Relaxed structures from a DFT study of these cases:
- MoOF4 adsorbed on a full inhibitor layer of bis(dimethylamino)dimethylsilane (bound by SiMe2(NMe2)2 + H* → SiC4H12N* + C2H7N; 1.8 per nm²) on amorphous Al2O3 with 7.2 OH per nm²
- the reaction O-H* + MoOF4 → O-MoOF3* + HF at a full inhibitor layer of bis(dimethylamino)dimethylsilane (bound by SiMe2(NMe2)2 + H* → SiC4H12N* + C2H7N; 1.8 per nm²) on amorphous Al2O3 with 7.2 OH per nm²
- the reaction MoOF4 → MoOF3* + F* at a full inhibitor layer of bis(dimethylamino)dimethylsilane (bound by SiMe2(NMe2)2 + H* → SiC4H12N* + C2H7N; 1.8 per nm²) on amorphous Al2O3 with 7.2 OH per nm²
- the reaction O-[C4H12NSi]* + MoOF4 → O-MoOF3* + [C4H12NSi]F at a full inhibitor layer of bis(dimethylamino)dimethylsilane (bound by SiMe2(NMe2)2 + H* → SiC4H12N* + C2H7N; 1.8 per nm²) on amorphous Al2O3 with 7.2 OH per nm²
- MoOF4 adsorbed on a full inhibitor layer of bis(dimethylamino)dimethylsilane (bound by SiMe2(NMe2)2 + H* → SiC4H12N* + C2H7N; 1.8 per nm²), less one molecule per cell, on amorphous Al2O3 with 7.2 OH per nm²
- the reaction O-H* + MoOF4 → O-MoOF3* + HF at a full inhibitor layer of bis(dimethylamino)dimethylsilane (bound by SiMe2(NMe2)2 + H* → SiC4H12N* + C2H7N; 1.8 per nm²), less one molecule per cell, on amorphous Al2O3 with 7.2 OH per nm²
- the reaction O-[C4H12NSi]* + MoOF4 → O-MoOF3* + [C4H12NSi]F at a full inhibitor layer of bis(dimethylamino)dimethylsilane (bound by SiMe2(NMe2)2 + H* → SiC4H12N* + C2H7N; 1.8 per nm²), less one molecule per cell, on amorphous Al2O3 with 7.2 OH per nm²
- the reaction MoOF4 → MoOF3* + F* at a full inhibitor layer of bis(dimethylamino)dimethylsilane (bound by SiMe2(NMe2)2 + H* → SiC4H12N* + C2H7N; 1.8 per nm²), less one molecule per cell, on amorphous Al2O3 with 7.2 OH per nm²

They can include metastable forms and reference structures, such as a clean host or a free molecule. Learned potentials proposed many of the starting structures, and made any amorphous part.

A slab (Al36C8F4H36MoN2O62Si2), relaxed in r2SCAN+rVV10 with the first 52 atoms held:
151
Lattice="10.3634 0 0 -0.0736 10.699 0 0 0 27.5" pbc="T T F"
H 0.559 4.656 6
H 9.607 0.713 6.199
H 5.632 10.403 6.731
O 0.467 5.129 6.829
O 9.748 10.666 6.761
H 9.216 6.821 7.071
O 5.081 10.394 7.52
H 5.85 3.325 7.611
H 1.074 0.032 7.696
O 8.667 6.339 7.703
O 9.895 2.857 7.856
O 7.309 9.059 7.923
O 7.394 1.112 8.008
O 5.21 2.731 8.013
O 2.407 3.369 8.13
Al 9.449 4.684 8.081
Al 1.776 5.05 8.104
O 2.843 6.349 8.106
Al 8.641 10.293 8.097
O 1.708 0.529 8.281
Al 1.059 2.227 8.485
Al 5.694 1.061 8.626
O 7.882 4.029 8.639
O 9.609 8.793 8.656
Al 8.473 2.212 8.85
Al 5.698 9.097 8.78
Al 8.071 7.672 8.858
O 3.776 9.044 9.201
Al 3.864 3.176 9.336
O 0.419 4.942 9.326
O 9.387 0.712 9.424
Al 3.141 7.388 9.432
O 4.031 1.361 9.509
O 6.329 7.542 9.528
Al 2.936 10.63 9.5
O 5.972 10.427 9.972
Al 6.879 4.149 10.114
O 0.801 2.328 10.245
O 5.134 4.168 10.174
Al 10.305 8.272 10.16
O 1.593 7.613 10.329
O 9.011 7.104 10.36
O 7.605 2.534 10.503
O 2.728 4.054 10.619
Al 0.226 0.58 10.739
O 4.096 6.629 10.674
Al 0.954 4.024 10.781
O 1.936 10.629 10.955
O 7.274 5.504 11.122
Al 5.875 6.843 11.183
O 9.971 9.604 11.252
Al 4.009 4.947 11.604
Al 5.887 10.111 11.631
Al 8.892 5.929 11.713
O 10.059 4.543 11.959
Al 8.009 1.806 12.09
Al 1.987 7.278 12.078
O 9.728 1.306 12.209
O 6.369 8.446 12.193
O 4.384 10.556 12.445
O 6.874 0.546 12.58
O 2.465 5.649 12.557
O 5.238 5.97 12.616
O 0.28 7.438 12.689
Al 2.557 10.397 12.717
O 4.485 3.602 12.789
Al 10.088 9.142 12.901
O 2.751 8.524 13.055
O 7.616 3.085 13.219
O 2.258 1.469 13.257
O 8.613 5.912 13.52
O 0.886 10.222 13.553
Al 0.373 1.209 13.726
Al 3.484 2.55 13.764
Al 5.998 3.356 13.79
Al 9.68 4.343 13.835
Al 7.065 8.515 13.874
Al 5.336 0.249 13.996
O 8.814 8.618 13.959
Al 2.243 5.416 14.291
Al 5.135 6.162 14.318
O 0.152 2.859 14.409
O 5.047 1.925 14.466
O 0.538 5.494 14.539
Al 9.986 7.059 14.486
H 1.627 3.35 14.848
O 2.569 3.721 14.776
O 6.491 7.156 14.806
O 6.56 9.987 14.784
O 3.729 10.13 14.764
O 9.351 0.814 14.925
O 6.029 4.73 14.915
O 3.496 6.551 14.861
Al 2.84 8.37 14.93
Al 7.64 5.651 15.111
O 1.054 7.962 15.274
O 8.611 4.152 15.395
Al 9.091 2.471 15.68
H 3.587 10.388 15.689
Al 7.982 10.615 15.7
O 8.858 6.759 15.941
H 8.567 7.619 16.333
H 1.063 7.735 16.276
O 1.811 0.804 16.362
O 7.626 1.529 16.482
O 3.287 8.605 16.628
H 4.542 1.347 16.844
O 8.334 9.32 16.794
H 2.187 5.363 16.993
O 10.124 2.555 17.227
H 0.422 5.387 17.154
H 5.156 10.456 17.248
H 5.833 3.863 17.274
H 4.354 5.784 17.385
H 8.983 9.514 17.477
C 5.11 0.788 17.591
C 1.36 5.673 17.633
Mo 1.162 1.549 17.719
F 2.357 2.98 17.769
Si 6.706 1.692 17.906
N 1.394 7.119 17.85
Si 3.024 7.811 18.008
C 6.399 3.501 18.135
F 0.027 0.121 18.223
H 7.301 4.107 18.229
C 4.299 6.466 18.235
H 9.637 3.894 18.328
H 5.285 6.928 18.349
H 9.738 7.204 18.427
H 4.519 0.761 18.51
H 1.464 5.122 18.574
C 0.354 7.509 18.806
H 6.692 9.741 18.88
H 5.792 3.67 19.027
F 9.386 4.475 19.021
H 0.359 8.588 18.954
H 4.113 5.862 19.127
N 7.47 0.992 19.266
F 1.864 1.238 19.422
C 3.091 8.91 19.504
H 2.404 9.754 19.477
H 4.102 9.308 19.625
C 7.238 10.297 19.64
H 0.49 7.022 19.781
H 8.216 9.812 19.763
H 8.285 2.787 20.003
C 8.251 1.727 20.241
H 9.282 1.35 20.293
H 2.862 8.329 20.402
H 6.703 10.208 20.595
H 7.817 1.617 21.243

A slab (Al36C8F3H35MoN2O62Si2), relaxed in r2SCAN+rVV10 with the first 52 atoms held:
149
Lattice="10.3634 0 0 -0.0736 10.699 0 0 0 27.5" pbc="T T F"
H 0.559 4.656 6
H 9.607 0.713 6.199
H 5.632 10.403 6.731
O 0.467 5.129 6.829
O 9.748 10.666 6.761
H 9.216 6.821 7.071
O 5.081 10.394 7.52
H 5.85 3.325 7.611
H 1.074 0.032 7.696
O 8.667 6.339 7.703
O 9.895 2.857 7.856
O 7.309 9.059 7.923
O 7.394 1.112 8.008
O 5.21 2.731 8.013
O 2.407 3.369 8.13
Al 9.449 4.684 8.081
Al 1.776 5.05 8.104
O 2.843 6.349 8.106
Al 8.641 10.293 8.097
O 1.708 0.529 8.281
Al 1.059 2.227 8.485
Al 5.694 1.061 8.626
O 7.882 4.029 8.639
O 9.609 8.793 8.656
Al 8.473 2.212 8.85
Al 5.698 9.097 8.78
Al 8.071 7.672 8.858
O 3.776 9.044 9.201
Al 3.864 3.176 9.336
O 0.419 4.942 9.326
O 9.387 0.712 9.424
Al 3.141 7.388 9.432
O 4.031 1.361 9.509
O 6.329 7.542 9.528
Al 2.936 10.63 9.5
O 5.972 10.427 9.972
Al 6.879 4.149 10.114
O 0.801 2.328 10.245
O 5.134 4.168 10.174
Al 10.305 8.272 10.16
O 1.593 7.613 10.329
O 9.011 7.104 10.36
O 7.605 2.534 10.503
O 2.728 4.054 10.619
Al 0.226 0.58 10.739
O 4.096 6.629 10.674
Al 0.954 4.024 10.781
O 1.936 10.629 10.955
O 7.274 5.504 11.122
Al 5.875 6.843 11.183
O 9.971 9.604 11.252
Al 4.009 4.947 11.604
Al 5.881 10.116 11.637
Al 8.892 5.932 11.708
O 10.061 4.549 11.956
Al 8.009 1.806 12.091
Al 1.989 7.283 12.082
O 9.731 1.307 12.206
O 6.366 8.451 12.199
O 4.382 10.551 12.477
O 6.876 0.545 12.58
O 2.467 5.652 12.555
O 5.237 5.968 12.616
O 0.282 7.44 12.684
Al 2.551 10.393 12.699
O 4.482 3.597 12.799
Al 10.091 9.143 12.901
O 2.746 8.529 13.071
O 7.61 3.088 13.209
O 2.276 1.457 13.259
O 8.618 5.92 13.515
O 0.891 10.223 13.545
Al 0.388 1.212 13.717
Al 3.49 2.543 13.785
Al 5.998 3.35 13.795
Al 9.693 4.354 13.826
Al 7.069 8.527 13.881
Al 5.343 0.237 14.026
O 8.819 8.614 13.957
Al 2.248 5.414 14.288
Al 5.135 6.165 14.317
O 0.175 2.872 14.378
O 5.051 1.917 14.486
O 0.545 5.505 14.544
Al 9.976 7.061 14.477
H 1.624 3.351 14.836
O 2.571 3.723 14.783
O 6.49 7.161 14.802
O 3.818 10.048 14.848
O 6.597 10.006 14.801
O 9.384 0.823 14.92
O 6.032 4.732 14.914
O 3.495 6.553 14.863
Al 2.834 8.361 14.958
Al 7.642 5.648 15.1
O 1.027 7.978 15.269
O 8.631 4.157 15.372
Al 9.151 2.489 15.678
Al 8.014 10.644 15.714
H 3.726 10.267 15.79
O 8.846 6.765 15.939
O 2.015 0.967 16.293
H 8.554 7.624 16.327
H 0.987 7.781 16.26
O 7.688 1.573 16.483
O 3.184 8.542 16.689
O 8.353 9.356 16.821
H 4.686 1.468 17.037
H 1.718 5.242 17.127
O 10.228 2.536 17.173
H 6.084 4.061 17.333
H 3.97 5.539 17.342
H -0.004 5.489 17.426
H 9.068 9.537 17.44
H 5.314 10.614 17.527
Mo 1.284 1.602 17.669
C 5.277 0.967 17.809
C 0.998 5.684 17.815
F 2.418 3.071 17.87
N 1.215 7.125 17.949
F 0.212 0.079 18.044
Si 6.909 1.848 17.963
H 7.708 4.201 18.014
Si 2.896 7.7 18.038
C 6.747 3.69 18.117
C 4.055 6.241 18.174
H 5.085 6.614 18.188
H 9.59 7.479 18.534
H 4.711 1.001 18.743
H 1.114 5.163 18.776
C 0.243 7.671 18.895
H 0.374 8.744 19.012
H 6.315 3.968 19.081
H 3.896 5.674 19.094
H 6.894 9.994 19.178
N 7.787 1.231 19.294
F 1.933 1.201 19.386
C 3.122 8.773 19.54
H 2.519 9.681 19.521
H 4.17 9.079 19.611
H 8.858 3.007 19.652
H 8.539 10.061 19.812
C 7.571 10.578 19.8
H 0.332 7.203 19.887
H 9.711 1.521 20.109
C 8.728 2.01 20.073
H 2.878 8.227 20.455
H 7.183 10.582 20.828
H 8.387 2.122 21.111

A slab (Al36C8H36N2O61Si2), relaxed in r2SCAN+rVV10 with the first 52 atoms held:
145
Lattice="10.3634 0 0 -0.0736 10.699 0 0 0 27.5" pbc="T T F"
H 0.559 4.656 6
H 9.607 0.713 6.199
H 5.632 10.403 6.731
O 0.467 5.129 6.829
O 9.748 10.666 6.761
H 9.216 6.821 7.071
O 5.081 10.394 7.52
H 5.85 3.325 7.611
H 1.074 0.032 7.696
O 8.667 6.339 7.703
O 9.895 2.857 7.856
O 7.309 9.059 7.923
O 7.394 1.112 8.008
O 5.21 2.731 8.013
O 2.407 3.369 8.13
Al 9.449 4.684 8.081
Al 1.776 5.05 8.104
O 2.843 6.349 8.106
Al 8.641 10.293 8.097
O 1.708 0.529 8.281
Al 1.059 2.227 8.485
Al 5.694 1.061 8.626
O 7.882 4.029 8.639
O 9.609 8.793 8.656
Al 8.473 2.212 8.85
Al 5.698 9.097 8.78
Al 8.071 7.672 8.858
O 3.776 9.044 9.201
Al 3.864 3.176 9.336
O 0.419 4.942 9.326
O 9.387 0.712 9.424
Al 3.141 7.388 9.432
O 4.031 1.361 9.509
O 6.329 7.542 9.528
Al 2.936 10.63 9.5
O 5.972 10.427 9.972
Al 6.879 4.149 10.114
O 0.801 2.328 10.245
O 5.134 4.168 10.174
Al 10.305 8.272 10.16
O 1.593 7.613 10.329
O 9.011 7.104 10.36
O 7.605 2.534 10.503
O 2.728 4.054 10.619
Al 0.226 0.58 10.739
O 4.096 6.629 10.674
Al 0.954 4.024 10.781
O 1.936 10.629 10.955
O 7.274 5.504 11.122
Al 5.875 6.843 11.183
O 9.971 9.604 11.252
Al 4.009 4.947 11.604
Al 5.882 10.118 11.64
Al 8.891 5.932 11.7
O 10.048 4.538 11.946
Al 8.013 1.813 12.087
Al 1.991 7.267 12.086
O 9.741 1.321 12.214
O 6.371 8.453 12.202
O 4.383 10.537 12.492
O 6.878 0.555 12.578
O 2.476 5.647 12.569
O 5.235 5.972 12.619
O 0.269 7.418 12.661
Al 2.551 10.389 12.694
O 4.51 3.566 12.765
Al 10.09 9.119 12.894
O 2.723 8.533 13.075
O 7.636 3.119 13.181
O 2.305 1.419 13.335
O 8.608 5.916 13.506
O 0.873 10.213 13.548
Al 0.392 1.194 13.716
Al 3.491 2.588 13.829
Al 6.011 3.341 13.776
Al 9.655 4.344 13.799
Al 7.068 8.519 13.887
Al 5.354 0.239 14.03
O 8.818 8.6 13.951
O 0.3 2.904 14.338
Al 2.264 5.356 14.313
Al 5.13 6.155 14.322
Al 9.971 7.029 14.448
O 5.073 1.915 14.494
O 0.538 5.484 14.52
H 1.237 3.247 14.646
O 2.629 3.738 14.809
O 6.491 7.154 14.813
O 6.629 10.015 14.801
O 9.39 0.923 14.93
O 6.046 4.724 14.901
O 3.493 6.569 14.875
O 3.901 9.972 14.891
Al 2.825 8.331 14.957
Al 7.641 5.624 15.092
O 0.997 7.98 15.232
O 8.648 4.124 15.341
Al 8.036 10.682 15.693
Al 9.163 2.506 15.875
O 8.86 6.733 15.933
H 3.924 10.059 15.858
H 0.874 7.872 16.221
H 8.567 7.59 16.312
O 7.648 1.557 16.513
O 3.096 8.555 16.714
O 8.44 9.402 16.795
H 4.561 1.174 16.991
H 2.336 5.987 17.175
O 10.159 2.53 17.285
H 0.557 3.108 17.323
H 5.072 4.959 17.34
H 0.634 5.475 17.279
H 9.195 9.529 17.374
H 4.365 3.355 17.451
H 5.394 10.466 17.59
H 0.82 10.518 17.666
C 5.214 0.813 17.788
C 1.432 6.028 17.788
Si 6.765 1.83 17.922
H 7.377 5.327 17.902
C 5.041 4.048 17.951
N 1.022 7.42 17.988
N 6.368 3.484 18.094
Si 2.335 8.591 18.131
H 2.379 0.332 18.421
C 1.541 10.25 18.445
H 9.404 6.931 18.492
H 8.34 4.023 18.598
C 7.337 4.451 18.568
H 4.654 0.842 18.725
H 1.649 5.527 18.743
H 4.609 4.318 18.926
C 10.255 7.479 18.908
H 9.947 8.509 19.085
H 7.959 0.151 19.248
H 8.845 1.677 19.239
C 7.848 1.238 19.312
H 3.974 7.155 19.294
H 1.039 10.329 19.412
C 3.513 8.124 19.499
H 7.083 4.828 19.569
H 4.32 8.856 19.587
H 0.134 7.031 19.884
H 7.421 1.477 20.288
H 3.012 8.063 20.468

A slab (Al36C8F4H36MoN2O62Si2), relaxed in r2SCAN+rVV10 with the first 52 atoms held:
151
Lattice="10.3634 0 0 -0.0736 10.699 0 0 0 27.5" pbc="T T F"
H 0.559 4.656 6
H 9.607 0.713 6.199
H 5.632 10.403 6.731
O 0.467 5.129 6.829
O 9.748 10.666 6.761
H 9.216 6.821 7.071
O 5.081 10.394 7.52
H 5.85 3.325 7.611
H 1.074 0.032 7.696
O 8.667 6.339 7.703
O 9.895 2.857 7.856
O 7.309 9.059 7.923
O 7.394 1.112 8.008
O 5.21 2.731 8.013
O 2.407 3.369 8.13
Al 9.449 4.684 8.081
Al 1.776 5.05 8.104
O 2.843 6.349 8.106
Al 8.641 10.293 8.097
O 1.708 0.529 8.281
Al 1.059 2.227 8.485
Al 5.694 1.061 8.626
O 7.882 4.029 8.639
O 9.609 8.793 8.656
Al 8.473 2.212 8.85
Al 5.698 9.097 8.78
Al 8.071 7.672 8.858
O 3.776 9.044 9.201
Al 3.864 3.176 9.336
O 0.419 4.942 9.326
O 9.387 0.712 9.424
Al 3.141 7.388 9.432
O 4.031 1.361 9.509
O 6.329 7.542 9.528
Al 2.936 10.63 9.5
O 5.972 10.427 9.972
Al 6.879 4.149 10.114
O 0.801 2.328 10.245
O 5.134 4.168 10.174
Al 10.305 8.272 10.16
O 1.593 7.613 10.329
O 9.011 7.104 10.36
O 7.605 2.534 10.503
O 2.728 4.054 10.619
Al 0.226 0.58 10.739
O 4.096 6.629 10.674
Al 0.954 4.024 10.781
O 1.936 10.629 10.955
O 7.274 5.504 11.122
Al 5.875 6.843 11.183
O 9.971 9.604 11.252
Al 4.009 4.947 11.604
Al 5.898 10.09 11.628
Al 8.891 5.953 11.689
O 9.951 4.535 11.84
Al 8.035 1.74 12.039
Al 2.021 7.271 12.089
O 9.725 1.259 12.232
O 6.401 8.437 12.2
O 4.407 10.498 12.454
O 6.882 0.545 12.554
O 2.456 5.633 12.612
O 5.236 5.991 12.62
O 0.321 7.403 12.723
Al 2.567 10.432 12.708
O 4.513 3.621 12.784
Al 10.134 9.149 12.9
O 7.671 3.158 13.082
O 2.736 8.542 13.073
O 2.376 1.458 13.215
O 8.674 5.851 13.53
Al 9.225 4.029 13.57
O 0.872 10.265 13.58
Al 6.032 3.367 13.747
Al 3.539 2.554 13.811
O 0.327 3.051 13.829
Al 0.382 1.242 13.869
Al 7.105 8.546 13.887
O 8.849 8.564 13.909
Al 5.358 0.239 13.991
H 1.122 3.404 14.271
Al 5.197 6.185 14.321
O 5.163 1.929 14.389
Al 2.408 5.358 14.356
Al 9.999 7.075 14.464
O 0.692 5.558 14.814
O 6.565 7.159 14.812
O 6.618 10.021 14.771
O 3.794 10.111 14.808
O 9.191 1.233 14.933
O 2.686 3.707 14.865
O 6.094 4.735 14.883
O 3.57 6.597 14.877
Al 2.866 8.395 14.947
Al 7.697 5.642 15.121
O 8.632 4.076 15.334
O 1.031 8.072 15.251
F 1.344 1.32 15.621
H 0.394 5.016 15.573
Al 8.035 0.12 15.711
H 3.658 10.443 15.71
O 8.915 6.763 15.943
H 0.922 8.146 16.23
Al 9.058 2.579 16.342
H 8.631 7.642 16.299
F 3.563 1.679 16.458
O 7.267 1.496 16.59
O 0.424 3.432 16.612
O 8.515 9.445 16.643
O 3.224 8.586 16.658
Mo 2.016 2.709 16.912
H 9.241 9.696 17.222
H 6.718 4.569 17.271
F 9.663 1.305 17.425
F 2.963 4.227 17.427
H 1.467 5.946 17.691
H 8.198 5.406 17.833
H 4.986 3.231 17.928
N 8.194 3.323 18.145
C 7.481 4.611 18.052
H 10.155 6.34 18.087
Si 7.07 1.898 18.175
Si 2.866 8.344 18.2
H 3.872 6.056 18.308
N 1.142 7.937 18.277
O 1.808 2.029 18.423
C 0.833 6.517 18.37
C 5.386 2.501 18.627
H 4.681 1.671 18.688
H 2.727 0.049 18.849
C 3.919 6.97 18.9
H 4.959 7.311 18.907
H 9.583 8.484 18.927
H 6.973 4.861 18.989
H 0.422 9.787 18.988
H 9.855 4.222 19.086
C 0.268 8.717 19.146
C 3.182 9.868 19.215
H 4.253 10.087 19.183
H 6.9 10.382 19.176
H 8.613 0.317 19.323
H 9.715 2.48 19.347
C 9.154 3.406 19.269
C 7.56 0.582 19.386
H 0.99 6.112 19.383
H 5.427 2.967 19.618
H 3.647 6.721 19.93
H 8.631 3.608 20.211
H 0.427 8.504 20.215
H 2.909 9.727 20.265
H 7.326 0.893 20.407

A slab (Al36C8H36N2O61Si2), relaxed in r2SCAN+rVV10 with the first 52 atoms held:
145
Lattice="10.3634 0 0 -0.0736 10.699 0 0 0 27.5" pbc="T T F"
H 0.559 4.656 6
H 9.607 0.713 6.199
H 5.632 10.403 6.731
O 0.467 5.129 6.829
O 9.748 10.666 6.761
H 9.216 6.821 7.071
O 5.081 10.394 7.52
H 5.85 3.325 7.611
H 1.074 0.032 7.696
O 8.667 6.339 7.703
O 9.895 2.857 7.856
O 7.309 9.059 7.923
O 7.394 1.112 8.008
O 5.21 2.731 8.013
O 2.407 3.369 8.13
Al 9.449 4.684 8.081
Al 1.776 5.05 8.104
O 2.843 6.349 8.106
Al 8.641 10.293 8.097
O 1.708 0.529 8.281
Al 1.059 2.227 8.485
Al 5.694 1.061 8.626
O 7.882 4.029 8.639
O 9.609 8.793 8.656
Al 8.473 2.212 8.85
Al 5.698 9.097 8.78
Al 8.071 7.672 8.858
O 3.776 9.044 9.201
Al 3.864 3.176 9.336
O 0.419 4.942 9.326
O 9.387 0.712 9.424
Al 3.141 7.388 9.432
O 4.031 1.361 9.509
O 6.329 7.542 9.528
Al 2.936 10.63 9.5
O 5.972 10.427 9.972
Al 6.879 4.149 10.114
O 0.801 2.328 10.245
O 5.134 4.168 10.174
Al 10.305 8.272 10.16
O 1.593 7.613 10.329
O 9.011 7.104 10.36
O 7.605 2.534 10.503
O 2.728 4.054 10.619
Al 0.226 0.58 10.739
O 4.096 6.629 10.674
Al 0.954 4.024 10.781
O 1.936 10.629 10.955
O 7.274 5.504 11.122
Al 5.875 6.843 11.183
O 9.971 9.604 11.252
Al 4.009 4.947 11.604
Al 5.879 10.117 11.642
Al 8.892 5.934 11.702
O 10.056 4.546 11.952
Al 8.009 1.812 12.088
Al 1.992 7.263 12.083
O 9.738 1.325 12.213
O 6.365 8.453 12.206
O 4.383 10.534 12.506
O 6.88 0.547 12.581
O 2.476 5.643 12.569
O 5.236 5.97 12.617
O 0.273 7.415 12.659
Al 2.549 10.395 12.688
O 4.509 3.566 12.764
Al 10.101 9.117 12.894
O 2.724 8.535 13.068
O 7.622 3.114 13.179
O 2.312 1.421 13.335
O 8.616 5.919 13.511
O 0.873 10.229 13.535
Al 0.395 1.208 13.713
Al 3.495 2.588 13.83
Al 6.008 3.341 13.776
Al 9.682 4.362 13.81
Al 7.069 8.525 13.89
O 8.819 8.599 13.941
Al 5.361 0.236 14.04
O 0.317 2.921 14.322
Al 2.274 5.351 14.315
Al 5.134 6.155 14.318
O 5.073 1.914 14.496
O 0.553 5.515 14.54
Al 9.959 7.041 14.456
H 1.253 3.249 14.648
O 2.64 3.738 14.814
O 6.492 7.155 14.812
O 6.639 10.019 14.813
O 9.409 0.938 14.947
O 6.047 4.725 14.9
O 3.493 6.571 14.861
Al 2.836 8.328 14.941
O 3.917 9.949 14.918
Al 7.642 5.621 15.093
O 0.966 8.065 15.193
O 8.654 4.126 15.334
Al 8.058 10.677 15.702
Al 9.157 2.514 15.89
O 8.855 6.734 15.942
H 3.949 10.034 15.885
H 0.745 8.385 16.093
H 8.544 7.588 16.317
O 7.653 1.544 16.527
O 3.056 8.497 16.706
O 8.508 9.384 16.763
H 4.566 1.228 16.924
H 9.4 9.354 17.136
H 0.961 5.972 17.203
O 10.17 2.588 17.286
H 0.42 3.32 17.365
H 4.409 3.45 17.401
H 5.146 5.045 17.363
H 2.661 5.528 17.431
H 5.32 10.515 17.624
H 1.757 10.629 17.632
C 5.169 0.879 17.765
Si 6.75 1.849 17.919
C 5.092 4.11 17.935
C 1.831 6.101 17.855
H 7.449 5.354 17.995
Si 2.323 7.901 18.011
N 6.408 3.519 18.068
H 0.191 0.137 18.24
N 0.812 8.823 18.172
C 1.039 10.263 18.369
H 8.378 3.998 18.635
C 7.382 4.445 18.612
H 4.564 0.966 18.671
H 1.594 5.661 18.827
H 4.652 4.35 18.915
H 10 7.265 18.97
C 10.254 8.303 19.19
H 9.325 8.88 19.193
H 7.915 0.16 19.259
C 7.791 1.244 19.333
H 8.786 1.691 19.299
H 4.318 7.528 19.395
H 1.428 10.488 19.373
C 3.418 8.141 19.501
H 7.116 4.768 19.629
H 3.74 9.18 19.595
H 0.314 8.357 20.204
H 7.333 1.472 20.298
H 2.928 7.849 20.433

A slab (Al36C8F4H36MoN2O62Si2), relaxed in r2SCAN+rVV10 with the first 52 atoms held:
151
Lattice="10.3634 0 0 -0.0736 10.699 0 0 0 27.5" pbc="T T F"
H 0.559 4.656 6
H 9.607 0.713 6.199
H 5.632 10.403 6.731
O 0.467 5.129 6.829
O 9.748 10.666 6.761
H 9.216 6.821 7.071
O 5.081 10.394 7.52
H 5.85 3.325 7.611
H 1.074 0.032 7.696
O 8.667 6.339 7.703
O 9.895 2.857 7.856
O 7.309 9.059 7.923
O 7.394 1.112 8.008
O 5.21 2.731 8.013
O 2.407 3.369 8.13
Al 9.449 4.684 8.081
Al 1.776 5.05 8.104
O 2.843 6.349 8.106
Al 8.641 10.293 8.097
O 1.708 0.529 8.281
Al 1.059 2.227 8.485
Al 5.694 1.061 8.626
O 7.882 4.029 8.639
O 9.609 8.793 8.656
Al 8.473 2.212 8.85
Al 5.698 9.097 8.78
Al 8.071 7.672 8.858
O 3.776 9.044 9.201
Al 3.864 3.176 9.336
O 0.419 4.942 9.326
O 9.387 0.712 9.424
Al 3.141 7.388 9.432
O 4.031 1.361 9.509
O 6.329 7.542 9.528
Al 2.936 10.63 9.5
O 5.972 10.427 9.972
Al 6.879 4.149 10.114
O 0.801 2.328 10.245
O 5.134 4.168 10.174
Al 10.305 8.272 10.16
O 1.593 7.613 10.329
O 9.011 7.104 10.36
O 7.605 2.534 10.503
O 2.728 4.054 10.619
Al 0.226 0.58 10.739
O 4.096 6.629 10.674
Al 0.954 4.024 10.781
O 1.936 10.629 10.955
O 7.274 5.504 11.122
Al 5.875 6.843 11.183
O 9.971 9.604 11.252
Al 4.009 4.947 11.604
Al 5.873 10.12 11.646
Al 8.891 5.931 11.7
O 10.06 4.558 11.945
Al 8.006 1.809 12.091
Al 2 7.267 12.081
O 9.731 1.312 12.214
O 6.377 8.463 12.198
O 6.887 0.533 12.587
O 2.477 5.645 12.56
O 5.235 5.96 12.607
O 4.387 10.514 12.554
O 0.29 7.428 12.665
Al 2.541 10.406 12.688
O 4.511 3.558 12.762
Al 10.11 9.125 12.89
O 2.729 8.548 13.074
O 7.62 3.118 13.17
O 2.331 1.403 13.358
O 8.642 5.926 13.512
O 0.859 10.243 13.56
Al 0.367 1.226 13.728
Al 3.512 2.575 13.842
Al 6.01 3.343 13.766
Al 9.697 4.377 13.812
Al 7.103 8.553 13.874
O 8.849 8.614 13.957
Al 5.383 0.217 14.072
O 0.355 2.952 14.234
Al 2.291 5.334 14.302
Al 5.158 6.153 14.309
O 5.094 1.898 14.485
Al 9.978 7.051 14.46
H 1.271 3.252 14.601
O 0.58 5.537 14.556
O 6.528 7.156 14.728
O 2.674 3.739 14.817
O 3.508 6.567 14.824
O 6.68 10.029 14.847
O 6.054 4.724 14.903
Al 2.872 8.294 14.924
O 9.368 1.016 14.975
O 3.971 9.84 15.037
Al 7.647 5.65 15.098
O 1.012 8.093 15.21
O 8.652 4.141 15.329
Al 8.144 0.006 15.785
O 8.872 6.755 15.929
H 0.652 8.716 15.857
Al 9.098 2.555 15.967
H 4.197 9.93 15.986
H 8.614 7.6 16.356
O 7.679 1.549 16.681
H 4.874 3.017 16.836
O 3.111 8.161 16.794
O 8.695 9.427 16.776
H 0.766 0.573 17.015
H 1.686 9.787 17.137
H 4.578 1.326 17.229
O 10.276 2.699 17.211
H 0.495 3.459 17.208
O 5.572 7.079 17.223
H 6.159 4.63 17.503
H 9.255 9.638 17.549
C 5.02 2.252 17.597
H 0.826 7.141 17.563
F 4.881 9.715 17.639
C 1.26 10.626 17.684
H 7.763 5.328 17.831
Mo 4.362 7.886 18.042
H 2.179 0.514 18.069
Si 6.791 1.98 18.083
C 6.935 4.739 18.257
H 4.464 2.552 18.49
H 9.782 7 18.618
C 0.502 7.142 18.604
N 7.399 3.449 18.723
N 0.409 10.134 18.777
F 3.55 6.42 18.862
H 7.334 10.398 18.88
H 9.939 1.303 19.022
H 6.516 5.33 19.082
H 0.967 6.282 19.092
C 6.957 0.594 19.313
H 9.355 4.014 19.288
Si 0.952 8.675 19.524
F 2.594 8.79 19.489
C 0.069 0.548 19.634
H 5.962 0.303 19.655
C 8.438 3.598 19.723
F 5.159 8.319 19.688
H 0.93 1.036 20.115
H 7.537 0.881 20.189
H 8.691 2.643 20.176
H 9.748 0.201 20.406
H 8.097 4.274 20.519
C 0.45 8.581 21.299
H 9.724 8.561 21.394
H 0.834 7.657 21.737
H 0.829 9.418 21.886
